Relaxed crystal structures

Cu2TaNbSe4 (P3m1), relaxed in r2SCAN+rVV10:
{"group": "P3m1", "cell": {"a": 3.521, "c": 13.796}, "sites": [["Ta", "1b", "1/3", "2/3", 0.25], ["Nb", "1c", "2/3", "1/3", 0.7501], ["Se", "1c", "2/3", "1/3", 0.1285], ["Se", "1c", "2/3", "1/3", 0.3671], ["Se", "1b", "1/3", "2/3", 0.6276], ["Se", "1b", "1/3", "2/3", 0.8679], ["Cu", "1c", "2/3", "1/3", 0.5344], ["Cu", "1b", "1/3", "2/3", 0.0346]]}

TaNbH2Se4 (P-6m2), relaxed in r2SCAN+rVV10:
{"group": "P-6m2", "cell": {"a": 3.421, "c": 13.406}, "sites": [["Ta", "1c", "1/3", "2/3", 0], ["Nb", "1f", "2/3", "1/3", 0.5], ["Se", "2i", "2/3", "1/3", 0.1302], ["Se", "2h", "1/3", "2/3", 0.3691], ["H", "1a", 0, 0, 0], ["H", "1b", 0, 0, 0.5]]}

NbHSe2 (R3m), no spin, relaxed in r2SCAN+rVV10:
{"group": "R3m", "cell": {"a": 3.424, "c": 20.055}, "sites": [["Nb", "3a", 0, 0, 0], ["Se", "3a", 0, 0, 0.246], ["Se", "3a", 0, 0, 0.4208], ["H", "3a", 0, 0, 0.6669]]}

TaVH2Se4 (P-6m2), relaxed in r2SCAN+rVV10:
{"group": "P-6m2", "cell": {"a": 3.345, "c": 13.282}, "sites": [["Ta", "1c", "1/3", "2/3", 0], ["V", "1f", "2/3", "1/3", 0.5], ["Se", "2i", "2/3", "1/3", 0.1331], ["Se", "2h", "1/3", "2/3", 0.3756], ["H", "1a", 0, 0, 0], ["H", "1b", 0, 0, 0.5]]}

VHSe2 (P63/mmc), no spin, relaxed in r2SCAN+rVV10:
{"group": "P6_3/mmc", "cell": {"a": 3.244, "c": 13.218}, "sites": [["V", "2c", "1/3", "2/3", 0.25], ["H", "2b", 0, 0, 0.25], ["Se", "4f", "1/3", "2/3", 0.623]]}

TaVH2Se4 (Pm), relaxed in r2SCAN+rVV10:
{"group": "Pm", "cell": {"a": 5.776, "b": 3.344, "c": 6.93, "beta": 106.26}, "sites": [["Ta", "1a", 0, 0, 0], ["V", "1b", 0.4999, 0.5, -0.0001], ["Se", "1a", 0.4274, 0, 0.2559], ["Se", "1a", 0.2554, 0, 0.7438], ["Se", "1b", 0.9125, 0.5, 0.2601], ["Se", "1b", 0.7379, 0.5, 0.7409], ["H", "1a", 0.6554, 0, 0.0007], ["H", "1b", 0.1785, 0.5, 0.0005]]}

Li2TaNbSe4 (P-6m2), relaxed in r2SCAN+rVV10:
{"group": "P-6m2", "cell": {"a": 3.487, "c": 13.644}, "sites": [["Ta", "1c", "1/3", "2/3", 0], ["Nb", "1f", "2/3", "1/3", 0.5], ["Se", "2i", "2/3", "1/3", 0.1222], ["Se", "2h", "1/3", "2/3", 0.3773], ["Li", "2g", 0, 0, 0.2502]]}

TaVH2Se4 (P-6m2), relaxed in r2SCAN+rVV10:
{"group": "P-6m2", "cell": {"a": 3.347, "c": 13.432}, "sites": [["Ta", "1a", 0, 0, 0], ["V", "1b", 0, 0, 0.5], ["Se", "2h", "1/3", "2/3", 0.1316], ["Se", "2i", "2/3", "1/3", 0.3771], ["H", "1e", "2/3", "1/3", 0], ["H", "1d", "1/3", "2/3", 0.5]]}

TaVH2Se4 (P-6m2), relaxed in r2SCAN:
{"group": "P-6m2", "cell": {"a": 3.357, "c": 13.829}, "sites": [["Ta", "1c", "1/3", "2/3", 0], ["V", "1f", "2/3", "1/3", 0.5], ["Se", "2i", "2/3", "1/3", 0.1277], ["Se", "2h", "1/3", "2/3", 0.3807], ["H", "1a", 0, 0, 0], ["H", "1b", 0, 0, 0.5]]}
